Relaxed structures: I4/mmm Ba2ZrO4(110) on P-3m1 CaCd2Sb2(01-11)

3 cells of Ba2ZrO4(110) on 3 of CaCd2Sb2(01-11), with [3-31] along [10-1-1]; the film is strained by +4.2% and −3.2% in the plane and +0.2% along its normal. The learned potential PET-MAD placed the film on the substrate, for up to three pairs of terminations. DFT then relaxed up to 6 Å on each side of the interface, with the rest of the substrate held and the rest of the film rigid, and the same atoms of each slab alone.

The interface (42 Ba, 21 Ca, 42 Cd, 84 O, 42 Sb and 21 Zr atoms), relaxed in r2SCAN+rVV10:
252
Lattice="6.9986 8.5888 0 -6.9986 8.5888 0 0 0 60.48" pbc="T T F"
Sb -2.331 5.368 7.357
Sb 2.335 5.368 7.357
Sb 0.002 13.957 7.357
Cd 0 5.373 8.895
Cd -2.333 13.962 8.895
Cd 2.333 13.962 8.895
Cd -2.334 7.442 9.275
Cd 2.331 7.442 9.275
Cd -0.001 16.031 9.275
Ca -2.332 2.968 9.5
Ca 2.333 2.968 9.5
Ca 0.001 11.557 9.5
Sb -4.668 8.561 10.52
Sb -0.002 8.561 10.52
Sb 4.664 8.561 10.52
Sb -0.002 3.844 11.358
Sb -2.335 12.432 11.358
Sb 2.331 12.432 11.358
Cd -4.663 6.563 12.576
Cd 0.003 6.563 12.576
Cd 4.669 6.563 12.576
Ca 0 0.892 12.676
Ca -2.333 9.48 12.676
Ca 2.333 9.48 12.676
Cd -2.334 4.038 12.957
Cd 2.332 4.038 12.957
Cd -0.001 12.627 12.957
Sb -2.333 6.655 14.268
Sb 2.333 6.655 14.268
Sb 0 15.244 14.268
Sb -4.666 10.454 14.766
Sb 0 10.454 14.766
Sb 4.666 10.454 14.766
Cd -2.333 4.493 16.167
Cd 2.333 4.493 16.167
Cd 0 13.082 16.167
Ca -4.666 7.604 16.3
Ca 0 7.604 16.3
Ca 4.666 7.604 16.3
Cd 0 2.126 16.432
Cd -2.333 10.715 16.432
Cd 2.333 10.715 16.432
Sb 0 4.754 17.833
Sb -2.333 13.343 17.833
Sb 2.333 13.343 17.833
Sb -2.333 8.553 18.332
Sb 2.333 8.553 18.332
Sb 0 17.141 18.332
Cd 0 2.592 19.733
Cd -2.333 11.181 19.733
Cd 2.333 11.181 19.733
Ca -2.333 5.703 19.865
Ca 2.333 5.703 19.865
Ca 0 14.292 19.865
Cd -4.666 8.814 19.998
Cd 0 8.814 19.998
Cd 4.666 8.814 19.998
Sb -4.666 11.442 21.399
Sb 0 11.442 21.399
Sb 4.666 11.442 21.399
Sb -4.666 6.652 21.897
Sb 0 6.652 21.897
Sb 4.666 6.652 21.897
Cd -4.666 9.28 23.299
Cd 0 9.28 23.299
Cd 4.666 9.28 23.299
Ca 0 3.802 23.431
Ca -2.333 12.391 23.431
Ca 2.333 12.391 23.431
Cd -2.333 6.913 23.563
Cd 2.333 6.913 23.563
Cd 0 15.502 23.563
Sb 0 0.952 24.964
Sb -2.333 9.541 24.964
Sb 2.333 9.541 24.964
Sb -2.333 4.751 25.463
Sb 2.333 4.751 25.463
Sb 0 13.339 25.463
Cd -2.168 7.394 26.839
Cd 2.166 7.379 26.839
Cd -0.002 15.934 26.754
Ca -0.003 10.399 27
Ca -4.72 10.528 26.96
Ca 4.736 10.526 26.966
Cd -2.346 13.46 27.133
Cd 2.352 13.578 27.063
Cd 0.005 4.951 27.34
Sb -4.605 7.699 28.286
Sb 4.603 7.662 28.263
Sb -0.017 7.627 28.677
Sb 2.4 11.369 28.901
Sb -2.419 11.259 29.063
Sb 0.159 2.823 29.441
Cd 2.295 14.137 30.104
Ca -0.022 16.963 30.063
Cd 0 12.059 30.157
Cd -2.404 14.193 30.203
Ca -2.623 8.345 30.741
Ca 2.756 8.839 30.675
Cd -0.093 5.586 30.762
Cd 4.639 11.447 30.906
Cd 2.64 3.389 31.05
Sb -0.026 14.358 31.678
Sb 2.443 6.121 31.923
Sb -2.684 5.412 31.982
O 3.856 9.814 32.291
O -3.057 8.751 32.788
O -3.524 11.572 33.061
Ba -1.367 10.388 34.171
Zr -3.243 7.475 34.337
Ba -5.395 10.216 34.331
Zr 3.743 10.279 34.308
Zr 3.551 4.498 34.392
O 1.622 10.344 34.422
Ba 5.84 7.377 34.51
Ba 1.505 13.149 34.515
O -1.156 1.689 34.554
O -5.36 7.402 34.589
O -1.329 13.188 34.648
Ba -0.981 4.542 34.67
O -1.16 7.422 34.72
Ba 1.377 7.602 34.678
O 1.509 4.377 34.845
O 3.726 11.829 35.639
O 3.568 6.141 35.712
O -3.284 8.941 35.742
O 3.679 8.852 35.71
O -3.289 5.992 35.844
O -3.29 11.776 35.935
Ba -1.214 1.676 37.325
Zr -3.302 4.561 37.289
Ba -5.342 7.426 37.307
Zr 3.674 7.41 37.3
O 5.823 7.418 37.259
O -5.466 10.238 37.337
Zr -3.299 10.281 37.304
Ba 1.594 10.314 37.34
Ba -1.271 13.111 37.315
O 1.533 13.104 37.292
O -1.155 4.512 37.379
Ba 1.631 4.517 37.412
Ba -1.273 7.453 37.375
O 1.522 7.489 37.375
O -1.137 10.275 37.373
O -3.31 5.981 38.789
O 3.682 5.983 38.787
O -3.317 8.846 38.787
O 3.689 8.844 38.789
O -3.31 11.707 38.789
O 3.682 11.709 38.787
O -1.147 1.685 40.269
Ba -1.243 4.552 40.271
O 1.521 4.553 40.27
Zr 3.687 4.552 40.27
O -5.478 7.415 40.27
Zr -3.312 7.415 40.27
O -1.147 7.411 40.269
Ba 1.619 7.416 40.272
Ba 5.755 7.415 40.271
Ba -5.38 10.278 40.272
Ba -1.243 10.278 40.271
O 1.521 10.278 40.27
Zr 3.687 10.278 40.27
O -1.147 13.137 40.269
Ba 1.619 13.141 40.272
O -3.317 5.983 41.751
O 3.689 5.981 41.753
O -3.31 8.845 41.753
O 3.682 8.846 41.751
O -3.317 11.709 41.751
O 3.689 11.707 41.753
Ba -1.243 1.689 43.234
O -1.147 4.548 43.233
Zr -3.311 4.552 43.233
Ba 1.619 4.553 43.236
Ba -5.38 7.416 43.236
Ba -1.243 7.415 43.234
O 1.521 7.415 43.233
Zr 3.687 7.415 43.233
O 5.851 7.411 43.233
O -5.478 10.278 43.233
Zr -3.312 10.278 43.233
O -1.147 10.274 43.233
Ba 1.619 10.278 43.236
Ba -1.243 13.141 43.234
O 1.521 13.141 43.233
O -3.31 5.981 44.717
O 3.682 5.983 44.715
O -3.317 8.846 44.715
O 3.689 8.844 44.717
O -3.31 11.707 44.717
O 3.682 11.709 44.715
O -1.147 1.685 46.197
Ba -1.243 4.552 46.199
O 1.521 4.553 46.198
Zr 3.687 4.552 46.198
O -5.478 7.415 46.198
Zr -3.312 7.415 46.198
O -1.147 7.411 46.197
Ba 1.619 7.416 46.2
Ba 5.755 7.415 46.199
Ba -5.38 10.278 46.2
Ba -1.243 10.278 46.199
O 1.521 10.278 46.198
Zr 3.687 10.278 46.198
O -1.147 13.137 46.197
Ba 1.619 13.141 46.2
O -3.317 5.983 47.679
O 3.689 5.981 47.681
O -3.31 8.845 47.681
O 3.682 8.846 47.679
O -3.317 11.709 47.679
O 3.689 11.707 47.681
Ba -1.237 1.702 49.132
Ba 1.617 4.566 49.135
Ba -5.381 7.429 49.135
Ba -1.237 7.427 49.132
Ba 1.617 10.292 49.135
Ba -1.237 13.153 49.132
Zr -3.31 4.537 49.188
O -1.148 4.55 49.186
O 1.522 7.411 49.188
Zr 3.689 7.399 49.188
O 5.851 7.413 49.186
O -5.477 10.274 49.188
Zr -3.31 10.262 49.188
O -1.148 10.276 49.186
O 1.522 13.137 49.188
O -3.307 6.233 50.393
O 3.692 9.096 50.393
O -3.307 11.959 50.393
O 3.684 6.207 50.843
O -3.314 9.07 50.843
O 3.684 11.933 50.843
O -1.237 1.821 52.069
Ba -1.178 4.499 52.073
O 1.609 4.677 52.059
Zr -3.312 7.208 52.096
Ba 1.554 7.363 52.065
Ba 5.821 7.362 52.073
O -5.39 7.54 52.059
O -1.237 7.546 52.069
Zr 3.687 10.071 52.096
Ba -5.445 10.226 52.065
Ba -1.178 10.225 52.073
O 1.609 10.403 52.059
Zr -3.312 12.934 52.096
Ba 1.554 13.089 52.065
O -1.237 13.272 52.069
O -3.313 5.541 53.122
O 3.685 8.404 53.122
O -3.313 11.267 53.122

The strained slab of I4/mmm Ba2ZrO4(110) alone (42 Ba, 84 O and 21 Zr atoms), relaxed in r2SCAN+rVV10:
147
Lattice="6.9986 8.5888 0 -6.9986 8.5888 0 0 0 33.6" pbc="T T F"
O -3.306 5.59 6.899
O 3.692 8.452 6.9
O -3.307 11.315 6.9
O -1.227 1.828 8.005
Ba -1.184 4.532 7.966
O 1.613 4.69 8.007
Zr -3.306 7.239 7.953
Ba 1.569 7.396 7.966
Ba 5.815 7.395 7.966
O -5.386 7.553 8.007
O -1.227 7.554 8.005
Zr 3.693 10.102 7.953
Ba -5.429 10.258 7.966
Ba -1.184 10.259 7.966
O 1.613 10.416 8.007
Zr -3.307 12.965 7.953
Ba 1.57 13.122 7.966
O -1.227 13.28 8.004
O 3.693 6.224 9.19
O -3.306 9.087 9.19
O 3.693 11.95 9.19
O -3.304 6.237 9.639
O 3.694 9.1 9.639
O -3.305 11.963 9.639
O 1.533 7.428 10.85
O -5.466 10.291 10.85
O 1.533 13.154 10.849
Ba -1.231 1.711 10.903
Zr -3.306 4.548 10.853
O -1.147 4.561 10.852
Ba 1.618 4.574 10.903
Ba -5.381 7.436 10.903
Ba -1.231 7.437 10.903
Zr 3.693 7.411 10.853
O 5.852 7.425 10.852
Zr -3.306 10.274 10.853
O -1.147 10.287 10.852
Ba 1.618 10.3 10.903
Ba -1.231 13.163 10.903
O -3.303 5.993 12.356
O 3.688 5.995 12.354
O -3.31 8.858 12.354
O 3.695 8.857 12.356
O -3.303 11.719 12.356
O 3.688 11.721 12.354
O -1.141 1.697 13.836
Ba -1.237 4.564 13.838
O 1.527 4.564 13.837
Zr 3.693 4.564 13.837
O -5.472 7.428 13.837
Zr -3.305 7.427 13.837
O -1.141 7.423 13.836
Ba 1.625 7.428 13.839
Ba 5.761 7.427 13.838
Ba -5.373 10.29 13.839
Ba -1.237 10.29 13.838
O 1.527 10.29 13.837
Zr 3.693 10.29 13.837
O -1.141 13.149 13.836
Ba 1.625 13.153 13.839
O -3.31 5.995 15.319
O 3.695 5.993 15.32
O -3.303 8.857 15.32
O 3.688 8.858 15.319
O -3.31 11.721 15.319
O 3.695 11.719 15.32
Ba -1.237 1.701 16.802
Zr -3.305 4.564 16.801
O -1.141 4.56 16.8
Ba 1.625 4.565 16.803
Ba -5.373 7.428 16.803
Ba -1.237 7.427 16.802
O 1.527 7.428 16.801
Zr 3.693 7.427 16.801
O 5.858 7.423 16.8
O -5.472 10.29 16.801
Zr -3.305 10.29 16.801
O -1.141 10.286 16.8
Ba 1.625 10.29 16.803
Ba -1.237 13.153 16.802
O 1.527 13.153 16.801
O -3.303 5.993 18.284
O 3.688 5.995 18.282
O -3.31 8.858 18.282
O 3.695 8.857 18.284
O -3.303 11.719 18.284
O 3.688 11.721 18.282
O -1.141 1.697 19.764
Ba -1.237 4.564 19.766
O 1.527 4.564 19.765
Zr 3.693 4.564 19.765
O -5.472 7.428 19.765
Zr -3.305 7.427 19.765
O -1.141 7.423 19.764
Ba 1.625 7.428 19.767
Ba 5.761 7.427 19.766
Ba -5.373 10.29 19.767
Ba -1.237 10.29 19.766
O 1.527 10.29 19.765
Zr 3.693 10.29 19.765
O -1.141 13.149 19.764
Ba 1.625 13.153 19.767
O -3.31 5.995 21.247
O 3.695 5.993 21.248
O -3.303 8.857 21.248
O 3.688 8.858 21.247
O -3.31 11.721 21.247
O 3.695 11.719 21.248
Ba -1.231 1.714 22.699
Ba 1.623 4.578 22.702
Ba -5.375 7.441 22.702
Ba -1.231 7.439 22.699
Ba 1.624 10.304 22.702
Ba -1.231 13.165 22.699
Zr -3.303 4.549 22.756
O -1.142 4.562 22.753
O 1.528 7.423 22.755
Zr 3.695 7.412 22.756
O 5.857 7.425 22.753
O -5.471 10.286 22.755
Zr -3.303 10.274 22.756
O -1.142 10.288 22.753
O 1.528 13.149 22.755
O -3.301 6.245 23.96
O 3.698 9.108 23.96
O -3.301 11.971 23.96
O 3.69 6.219 24.41
O -3.308 9.082 24.41
O 3.69 11.945 24.41
O -1.23 1.833 25.636
Ba -1.172 4.511 25.64
O 1.615 4.689 25.626
Ba 1.56 7.375 25.632
Ba 5.827 7.374 25.64
O -5.384 7.552 25.626
O -1.23 7.559 25.636
Ba -5.439 10.238 25.632
Ba -1.172 10.237 25.64
O 1.615 10.415 25.626
Ba 1.56 13.101 25.632
O -1.23 13.284 25.636
Zr -3.306 7.22 25.663
Zr 3.693 10.083 25.663
Zr -3.306 12.946 25.663
O -3.307 5.553 26.689
O 3.692 8.416 26.689
O -3.307 11.278 26.689
